Relaxed crystal structures

Nb3MoSe8 (Pm), relaxed in rev-vdW-DF2:
{"group": "Pm", "cell": {"a": 5.924, "b": 3.419, "c": 12.801, "beta": 98.86}, "sites": [["Nb", "1a", 0, 0, 0], ["Nb", "1a", 0.4963, 0, 0.4993], ["Nb", "1b", 0.5021, 0.5, -0.0002], ["Mo", "1b", 0.0054, 0.5, 0.4991], ["Se", "1a", 0.2894, 0, 0.8659], ["Se", "1a", 0.3786, 0, 0.1333], ["Se", "1a", 0.7955, 0, 0.3696], ["Se", "1a", 0.8817, 0, 0.6282], ["Se", "1b", 0.2867, 0.5, 0.366], ["Se", "1b", 0.3749, 0.5, 0.6318], ["Se", "1b", 0.7897, 0.5, 0.8652], ["Se", "1b", 0.8789, 0.5, 0.1339]]}

Nb5Se2 (I4/mmm), relaxed in rev-vdW-DF2:
{"group": "I4/mmm", "cell": {"a": 3.357, "c": 23.319}, "sites": [["Nb", "2a", 0, 0, 0], ["Nb", "4e", 0, 0, 0.1401], ["Nb", "4e", 0, 0, 0.4313], ["Se", "4e", 0, 0, 0.3082]]}

Nb5Se2 (I4/mmm), relaxed in r2SCAN+D4:
{"group": "I4/mmm", "cell": {"a": 3.362, "c": 23.558}, "sites": [["Nb", "2a", 0, 0, 0], ["Nb", "4e", 0, 0, 0.1394], ["Nb", "4e", 0, 0, 0.4316], ["Se", "4e", 0, 0, 0.3106]]}

NbSe5 (Cmcm), relaxed in rev-vdW-DF2:
{"group": "Cmcm", "cell": {"a": 3.52, "b": 13.501, "c": 12.523}, "sites": [["Nb", "4c", 0, 0.199, 0.25], ["Se", "4c", 0, 0.8443, 0.25], ["Se", "8f", 0, 0.293, 0.0629], ["Se", "8f", 0, 0.4236, 0.6558]]}

NbSe5 (C2/m), relaxed in rev-vdW-DF2:
{"group": "C2/m", "cell": {"a": 14.358, "b": 6.396, "c": 6.262, "beta": 110.05}, "sites": [["Nb", "4g", 0, 0.2462, 0], ["Se", "4i", 0.0819, 0, 0.3694], ["Se", "4i", 0.1401, 0, 0.9317], ["Se", "4i", 0.2544, 0, 0.3431], ["Se", "4i", 0.3493, 0, 0.815], ["Se", "4i", 0.443, 0, 0.279]]}

NbMoS4 (Pm), relaxed in rev-vdW-DF2:
{"group": "Pm", "cell": {"a": 5.651, "b": 3.258, "c": 6.276, "beta": 107.58}, "sites": [["Nb", "1a", 0, 0, 0], ["Mo", "1b", 0.4932, 0.5, 0.9996], ["S", "1a", 0.5715, 0, 0.7421], ["S", "1a", 0.744, 0, 0.2565], ["S", "1b", 0.0788, 0.5, 0.7363], ["S", "1b", 0.2552, 0.5, 0.2618]]}

NbMoS4 (P-6m2), relaxed in rev-vdW-DF2:
{"group": "P-6m2", "cell": {"a": 3.248, "c": 12.221}, "sites": [["Nb", "1c", "1/3", "2/3", 0], ["Mo", "1f", "2/3", "1/3", 0.5], ["S", "2i", "2/3", "1/3", 0.1305], ["S", "2h", "1/3", "2/3", 0.3739]]}

TaNbSe (P4/nmm), relaxed in rev-vdW-DF2:
{"group": "P4/nmm", "origin": 2, "cell": {"a": 3.381, "c": 9.846}, "sites": [["Ta", "2c", 0.25, 0.25, 0.0771], ["Nb", "2c", 0.25, 0.25, 0.7544], ["Se", "2c", 0.25, 0.25, 0.3662]]}

ZrNbSe4 (P2/m), relaxed in rev-vdW-DF2:
{"group": "P2/m", "cell": {"a": 6.26, "b": 3.596, "c": 6.166, "beta": 89.83}, "sites": [["Zr", "1a", 0, 0, 0], ["Nb", "1e", 0.5, 0.5, 0], ["Se", "2m", 0.3408, 0, 0.7351], ["Se", "2n", 0.1744, 0.5, 0.2683]]}

Nb2Se (P4/nmm), relaxed in rev-vdW-DF2:
{"group": "P4/nmm", "origin": 2, "cell": {"a": 3.387, "c": 9.884}, "sites": [["Nb", "2c", 0.25, 0.25, 0.0758], ["Nb", "2c", 0.25, 0.25, 0.7563], ["Se", "2c", 0.25, 0.25, 0.364]]}
